Relaxed crystal structures

Sr32Mg15SiP32 (Cm), relaxed in LAK:
{"group": "Cm", "cell": {"a": 15.125, "b": 17.284, "c": 16.65, "beta": 89.3}, "sites": [["Sr", "2a", 0.0001, 0, 0.0331], ["Sr", "2a", 0.5, 0, 0.0376], ["Sr", "4b", -0.0005, 0.2506, 0.0355], ["Sr", "2a", 0.2505, 0, 0.9612], ["Sr", "2a", 0.7513, 0, 0.9608], ["Sr", "4b", 0.2511, 0.2493, 0.9608], ["Sr", "4b", 0.0088, 0.1139, 0.5342], ["Sr", "4b", 0.5027, 0.1259, 0.5338], ["Sr", "4b", 0.2445, 0.1145, 0.4637], ["Sr", "4b", 0.7533, 0.1272, 0.4603], ["Sr", "2a", 0.1634, 0, 0.1982], ["Sr", "2a", 0.6672, 0, 0.2018], ["Sr", "4b", 0.1643, 0.2489, 0.1995], ["Sr", "2a", 0.4217, 0, 0.797], ["Sr", "2a", 0.9189, 0, 0.7931], ["Sr", "4b", 0.4199, 0.2522, 0.7941], ["Sr", "4b", 0.1761, 0.1251, 0.7089], ["Sr", "4b", 0.6648, 0.1277, 0.701], ["Sr", "4b", 0.4181, 0.1258, 0.2959], ["Sr", "4b", 0.9119, 0.1255, 0.2891], ["Si", "2a", 0.0559, 0, 0.3916], ["Mg", "2a", 0.5764, 0, 0.4024], ["Mg", "4b", 0.0718, 0.2472, 0.4058], ["Mg", "2a", 0.3295, 0, 0.6049], ["Mg", "2a", 0.8169, 0, 0.6005], ["Mg", "4b", 0.3289, 0.2485, 0.5903], ["Mg", "4b", 0.0741, 0.1255, 0.9051], ["Mg", "4b", 0.575, 0.1243, 0.9043], ["Mg", "4b", 0.3232, 0.1241, 0.0933], ["Mg", "4b", 0.8226, 0.1255, 0.0912], ["P", "2a", 0.363, 0, 0.1699], ["P", "2a", 0.8629, 0, 0.1636], ["P", "4b", 0.3619, 0.249, 0.167], ["P", "2a", 0.1141, 0, 0.8345], ["P", "2a", 0.6183, 0, 0.8286], ["P", "4b", 0.1162, 0.2504, 0.8312], ["P", "4b", 0.3758, 0.1276, 0.6713], ["P", "4b", 0.865, 0.1245, 0.6648], ["P", "4b", 0.1053, 0.1152, 0.329], ["P", "4b", 0.6168, 0.1282, 0.3291], ["P", "2a", 0.4025, 0, 0.4394], ["P", "2a", 0.9023, 0, 0.421], ["P", "4b", 0.4009, 0.2501, 0.4395], ["P", "2a", 0.1641, 0, 0.5873], ["P", "2a", 0.6526, 0, 0.5541], ["P", "4b", 0.1517, 0.247, 0.5555], ["P", "4b", 0.4006, 0.1245, 0.9405], ["P", "4b", 0.8998, 0.1257, 0.9392], ["P", "4b", 0.149, 0.1253, 0.0579], ["P", "4b", 0.6491, 0.1252, 0.0577]]}

Sr47Mg23Al2P48 (Pm), relaxed in LAK:
{"group": "Pm", "cell": {"a": 15.185, "b": 13.042, "c": 16.457, "beta": 90.02}, "sites": [["Al", "1a", 0.0741, 0, 0.4095], ["Al", "1b", 0.6776, 0.5, 0.672], ["Sr", "1a", -0.0007, 0, 0.0378], ["Sr", "2c", -0.0006, 0.3334, 0.037], ["Sr", "1a", 0.499, 0, 0.0399], ["Sr", "2c", 0.5017, 0.3356, 0.0327], ["Sr", "1a", 0.249, 0, 0.9625], ["Sr", "2c", 0.2496, 0.3334, 0.9599], ["Sr", "1a", 0.7487, 0, 0.9624], ["Sr", "2c", 0.7483, 0.332, 0.9639], ["Sr", "2c", 0.0001, 0.1689, 0.538], ["Sr", "1b", -0.0033, 0.5, 0.5402], ["Sr", "2c", 0.5023, 0.1675, 0.5364], ["Sr", "1b", 0.5087, 0.5, 0.5545], ["Sr", "2c", 0.2531, 0.1678, 0.4634], ["Sr", "1b", 0.2526, 0.5, 0.4639], ["Sr", "2c", 0.752, 0.1655, 0.4594], ["Sr", "1b", 0.7517, 0.5, 0.4584], ["Sr", "1a", 0.167, 0, 0.203], ["Sr", "2c", 0.1688, 0.3331, 0.2023], ["Sr", "1a", 0.6676, 0, 0.2042], ["Sr", "2c", 0.6664, 0.3332, 0.203], ["Sr", "1a", 0.4167, 0, 0.7967], ["Sr", "2c", 0.4214, 0.3341, 0.7948], ["Sr", "1a", 0.9159, 0, 0.7968], ["Sr", "2c", 0.9106, 0.3341, 0.7971], ["Sr", "2c", 0.1664, 0.1687, 0.7043], ["Sr", "1b", 0.1658, 0.5, 0.7049], ["Sr", "2c", 0.6668, 0.1706, 0.7059], ["Sr", "2c", 0.4191, 0.1676, 0.2953], ["Sr", "1b", 0.4182, 0.5, 0.2969], ["Sr", "2c", 0.918, 0.1668, 0.2941], ["Sr", "1b", 0.9191, 0.5, 0.2944], ["Mg", "2c", 0.0742, 0.3345, 0.408], ["Mg", "1a", 0.5747, 0, 0.4048], ["Mg", "2c", 0.5745, 0.3362, 0.4061], ["Mg", "1a", 0.328, 0, 0.5922], ["Mg", "2c", 0.3242, 0.3345, 0.5945], ["Mg", "1a", 0.8221, 0, 0.5976], ["Mg", "2c", 0.8207, 0.331, 0.5922], ["Mg", "2c", 0.0712, 0.1665, 0.9049], ["Mg", "1b", 0.0709, 0.5, 0.9052], ["Mg", "2c", 0.5733, 0.1635, 0.9073], ["Mg", "1b", 0.5801, 0.5, 0.8936], ["Mg", "2c", 0.3244, 0.1672, 0.0933], ["Mg", "1b", 0.3248, 0.5, 0.0926], ["Mg", "2c", 0.8228, 0.1661, 0.0948], ["Mg", "1b", 0.8228, 0.5, 0.0942], ["P", "1a", 0.3622, 0, 0.1703], ["P", "2c", 0.3648, 0.3336, 0.1684], ["P", "1a", 0.8647, 0, 0.1701], ["P", "2c", 0.8644, 0.333, 0.1695], ["P", "1a", 0.1132, 0, 0.829], ["P", "2c", 0.1093, 0.3333, 0.8299], ["P", "1a", 0.6134, 0, 0.8296], ["P", "2c", 0.6136, 0.3255, 0.8353], ["P", "2c", 0.3625, 0.1661, 0.6675], ["P", "1b", 0.3577, 0.5, 0.6706], ["P", "2c", 0.8642, 0.1669, 0.669], ["P", "1b", 0.8476, 0.5, 0.667], ["P", "2c", 0.1121, 0.1573, 0.3365], ["P", "1b", 0.1162, 0.5, 0.3302], ["P", "2c", 0.614, 0.1668, 0.3306], ["P", "1b", 0.6149, 0.5, 0.3281], ["P", "1a", 0.4008, 0, 0.441], ["P", "2c", 0.4013, 0.3349, 0.443], ["P", "1a", 0.91, 0, 0.4378], ["P", "2c", 0.9014, 0.3334, 0.4401], ["P", "1a", 0.1463, 0, 0.5509], ["P", "2c", 0.1486, 0.3334, 0.5585], ["P", "1a", 0.6527, 0, 0.557], ["P", "2c", 0.6536, 0.3307, 0.5531], ["P", "2c", 0.3978, 0.1654, 0.9415], ["P", "1b", 0.3985, 0.5, 0.9382], ["P", "2c", 0.8987, 0.166, 0.9413], ["P", "1b", 0.8986, 0.5, 0.9414], ["P", "2c", 0.1486, 0.1671, 0.0595], ["P", "1b", 0.1496, 0.5, 0.0588], ["P", "2c", 0.6492, 0.1649, 0.0614], ["P", "1b", 0.6506, 0.5, 0.059]]}

Sr32Mg16AlP31 (Cm), relaxed in LAK:
{"group": "Cm", "cell": {"a": 15.203, "b": 17.496, "c": 16.485, "beta": 89.97}, "sites": [["Al", "2a", 0.3674, 0, 0.1749], ["Sr", "2a", -0.0005, 0, 0.0359], ["Sr", "2a", 0.5021, 0, 0.0308], ["Sr", "4b", -0.0001, 0.2492, 0.0375], ["Sr", "2a", 0.2511, 0, 0.9656], ["Sr", "2a", 0.7496, 0, 0.9607], ["Sr", "4b", 0.2496, 0.2514, 0.9609], ["Sr", "4b", 0, 0.1246, 0.5384], ["Sr", "4b", 0.5004, 0.1247, 0.5369], ["Sr", "4b", 0.2502, 0.1243, 0.4627], ["Sr", "4b", 0.75, 0.1247, 0.4641], ["Sr", "2a", 0.1602, 0, 0.2047], ["Sr", "2a", 0.664, 0, 0.2028], ["Sr", "4b", 0.1676, 0.2503, 0.2044], ["Sr", "2a", 0.415, 0, 0.7957], ["Sr", "2a", 0.9191, 0, 0.7955], ["Sr", "4b", 0.4174, 0.2505, 0.7953], ["Sr", "4b", 0.1682, 0.1247, 0.7042], ["Sr", "4b", 0.6665, 0.1247, 0.704], ["Sr", "4b", 0.4191, 0.1361, 0.2996], ["Sr", "4b", 0.9159, 0.1226, 0.2966], ["Mg", "2a", 0.0736, 0, 0.4071], ["Mg", "2a", 0.5721, 0, 0.4039], ["Mg", "4b", 0.0754, 0.249, 0.4075], ["Mg", "2a", 0.3245, 0, 0.5939], ["Mg", "2a", 0.8232, 0, 0.595], ["Mg", "4b", 0.3236, 0.25, 0.5945], ["Mg", "4b", 0.0745, 0.1251, 0.9055], ["Mg", "4b", 0.5727, 0.1264, 0.9046], ["Mg", "4b", 0.3241, 0.133, 0.0954], ["Mg", "4b", 0.8231, 0.1232, 0.0935], ["P", "2a", 0.8631, 0, 0.1686], ["P", "4b", 0.364, 0.256, 0.1698], ["P", "2a", 0.1156, 0, 0.8317], ["P", "2a", 0.611, 0, 0.8313], ["P", "4b", 0.1136, 0.2496, 0.8297], ["P", "4b", 0.3641, 0.125, 0.6686], ["P", "4b", 0.8629, 0.1248, 0.6694], ["P", "4b", 0.1124, 0.1248, 0.3319], ["P", "4b", 0.6147, 0.126, 0.332], ["P", "2a", 0.3997, 0, 0.4401], ["P", "2a", 0.8994, 0, 0.4425], ["P", "4b", 0.3997, 0.2512, 0.4429], ["P", "2a", 0.1498, 0, 0.5594], ["P", "2a", 0.6491, 0, 0.5593], ["P", "4b", 0.1497, 0.2496, 0.5593], ["P", "4b", 0.3989, 0.1266, 0.9402], ["P", "4b", 0.8999, 0.1245, 0.9399], ["P", "4b", 0.1495, 0.1259, 0.0588], ["P", "4b", 0.6493, 0.1249, 0.0573]]}
